Relaxed structures: In0.9375Ga0.0625As0.9375Sb0.0625/In0.9375Al0.0625As0.8125Sb0.1875 on InAs(001)

Each layer is strained to the substrate's lattice, and an alloy is one quasirandom cell.

Bulk In0.9375Al0.0625As0.8125Sb0.1875, strained in its (001) plane (1 Al, 13 As, 15 In and 3 Sb atoms), relaxed in r2SCAN+rVV10:
32
Lattice="8.6069 0 0 0 8.6069 0 0 0 12.4" pbc="T T T"
In 0.081 0.012 0.667
In 4.218 8.605 0.698
In 0.016 4.289 0.775
In 4.29 4.303 0.8
As 2.143 0.029 2.317
Sb 6.459 0.022 2.328
As 2.14 4.29 2.302
As 6.47 4.281 2.303
In 2.093 6.439 3.789
In 2.166 2.19 3.879
In 6.528 6.354 3.901
In 6.434 2.256 3.987
As 0.032 2.184 5.427
As 0.044 6.419 5.427
As 4.265 2.293 5.516
Sb 4.273 6.342 5.512
In 0.088 0 6.893
In 4.215 0.1 6.974
In 0.017 4.298 7.003
Al 4.287 4.211 7.083
As 2.236 4.281 8.462
As 6.372 4.279 8.463
As 2.13 0.009 8.553
Sb 6.477 0.006 8.551
In 2.154 2.185 10.047
In 2.169 6.412 10.024
In 6.436 6.339 10.126
In 6.449 2.254 10.15
As 0.032 2.197 11.597
As 4.268 2.185 11.627
As 0.032 6.407 11.595
As 4.268 6.418 11.625

A superlattice of the two layers (1 Al, 42 As, 1 Ga, 46 In and 6 Sb atoms), relaxed in r2SCAN:
96
Lattice="8.6069 0 0 0 8.6069 0 0 0 36.869" pbc="T T T"
In 8.604 0.003 0.806
In 4.309 0.088 0.834
In 4.277 4.222 0.843
In 0.029 4.299 0.774
As 2.159 0.015 2.349
As 2.137 4.29 2.344
As 6.47 4.292 2.291
As 6.45 0.017 2.352
In 6.43 6.432 3.834
In 2.167 2.163 3.873
In 6.442 2.181 3.855
In 2.178 6.446 3.851
As 8.603 2.152 5.325
As 8.603 6.459 5.325
As 4.308 2.251 5.421
As 4.308 6.357 5.42
In 4.306 0 6.845
In 8.604 0.015 6.824
In 0 4.294 6.819
Ga 4.304 4.303 6.84
As 2.239 4.286 8.245
As 6.368 4.286 8.245
As 2.139 0.022 8.339
As 6.467 0.022 8.34
In 2.091 6.431 9.772
In 6.516 6.433 9.768
In 2.173 2.18 9.856
In 6.434 2.177 9.852
As 4.306 2.157 11.411
As 8.604 2.175 11.355
As 8.604 6.437 11.355
Sb 4.306 6.459 11.416
In 0.002 0.006 12.873
In 8.593 4.303 12.908
In 4.302 0.094 13.023
In 4.318 4.219 13.021
As 2.112 0.018 14.473
As 6.494 0.019 14.47
As 2.121 4.293 14.452
As 6.486 4.292 14.504
In 6.481 2.142 16.021
In 2.127 2.172 15.988
In 2.14 6.443 15.967
In 6.466 6.472 15.999
As 0.016 2.16 17.531
As 4.289 2.166 17.493
As 4.288 6.448 17.493
As 0.015 6.455 17.529
In 0.085 0.016 19.032
In 4.213 0.004 18.995
In 4.316 4.307 19.048
In 8.598 4.295 19.051
As 2.149 4.293 20.544
As 2.162 0.032 20.636
Sb 6.44 0.023 20.642
As 6.463 4.284 20.595
In 2.107 6.423 22.069
In 2.171 2.212 22.157
In 6.523 6.35 22.198
In 6.431 2.261 22.281
As 0.037 2.186 23.705
As 0.052 6.414 23.703
As 4.262 2.299 23.801
Sb 4.271 6.334 23.803
In 4.212 0.101 25.249
In 0.09 8.603 25.169
In 0.019 4.296 25.279
Al 4.288 4.207 25.365
As 2.239 4.279 26.732
As 6.371 4.277 26.731
As 2.131 0.008 26.829
Sb 6.475 0.005 26.827
In 2.16 2.187 28.314
In 2.174 6.406 28.29
In 6.443 2.259 28.42
In 6.428 6.33 28.394
As 0.035 2.213 29.848
As 0.033 6.384 29.843
As 4.265 2.19 29.903
As 4.264 6.403 29.9
In 0.076 0.006 31.268
In 4.216 8.599 31.357
In 0.029 4.286 31.45
In 4.273 4.298 31.495
As 2.112 0.022 32.929
Sb 6.484 0.012 32.943
As 2.127 4.284 33.02
As 6.478 4.272 32.97
In 2.135 2.131 34.543
In 6.563 6.363 34.535
In 2.056 6.481 34.456
In 6.463 2.225 34.622
As 0.017 2.148 36.126
As 4.28 2.16 36.096
As 0.028 6.457 36.129
Sb 4.288 6.45 36.091
